Relaxed point defects in Ga3Ho6Ni13 (P-3m1)

Each is one defect in a periodic cell, named by the atoms that it adds and removes. Nearby atoms may have rearranged, and its site needn't be the most stable one. Unless it was free, the lattice is the bulk crystal's, which may come from another functional.

One interstitial C atom (CGa9Ho18Ni39), relaxed in r2SCAN with the lattice free:
67
Lattice="2.5292 4.3807 0 2.5309 -4.3817 -0.0636 0.5627 -0.3247 -44.3878" pbc="T T T"
Ho 3.566 -2.076 -43.783
Ni 4.867 0.094 -42.696
Ni 2.301 0.136 -42.58
Ni 3.547 2.294 -42.58
C 3.705 0.764 -41.439
Ho 2.523 -1.474 -40.302
Ni 5.026 0.002 -40.294
Ni 2.477 1.473 -40.291
Ni 1.254 0.701 -38.317
Ni 3.806 0.706 -38.303
Ni 2.534 2.919 -38.317
Ho 2.541 -1.484 -37.054
Ga 2.546 1.433 -36.27
Ho 5.08 -0.03 -35.804
Ni 3.842 -2.235 -34.309
Ni 2.575 -0.048 -34.276
Ni 3.843 2.149 -34.276
Ho 5.124 -0.055 -32.835
Ga 2.603 -1.52 -32.26
Ho 2.612 1.395 -31.467
Ni 2.628 -2.992 -30.222
Ni 1.366 -0.806 -30.19
Ni 3.89 -0.806 -30.222
Ni 2.654 -1.549 -28.251
Ga 5.183 -0.089 -28.271
Ho 2.654 1.371 -28.223
Ni 2.678 -3.021 -26.298
Ni 1.415 -0.834 -26.267
Ni 3.94 -0.834 -26.298
Ho 2.693 1.349 -24.979
Ga 2.703 -1.578 -24.242
Ho 5.24 -0.122 -23.719
Ni 3.994 -2.323 -22.237
Ni 2.728 -0.132 -22.205
Ni 3.993 2.058 -22.205
Ho 5.277 -0.143 -20.753
Ga 2.754 1.313 -20.168
Ho 2.764 -1.613 -19.432
Ni 1.517 0.57 -18.111
Ni 4.042 0.57 -18.143
Ni 2.779 2.756 -18.111
Ho 2.803 -1.636 -16.191
Ni 2.803 1.285 -16.156
Ga 0.274 -0.175 -16.137
Ni 1.565 0.542 -14.185
Ni 4.09 0.542 -14.218
Ni 2.827 2.728 -14.185
Ho 2.845 -1.66 -12.949
Ga 2.854 1.256 -12.149
Ho 0.332 -0.209 -11.567
Ni 1.614 -2.411 -10.128
Ni 2.881 -0.218 -10.128
Ni 1.617 1.97 -10.096
Ho 0.369 -0.23 -8.593
Ga 2.906 -1.695 -8.138
Ho 2.915 1.22 -7.371
Ni 2.932 -3.191 -6.112
Ni 1.646 -0.967 -6.084
Ni 4.214 -0.969 -6.112
Ni 2.949 -1.72 -4.154
Ho 2.957 1.196 -4.152
Ni 0.432 -0.267 -4.113
Ni 2.989 -3.163 -2.23
Ni 1.75 -1.028 -2.185
Ni 4.219 -1.032 -2.23
Ho 3.004 1.169 -0.927
Ga 0.482 -0.295 -0.226
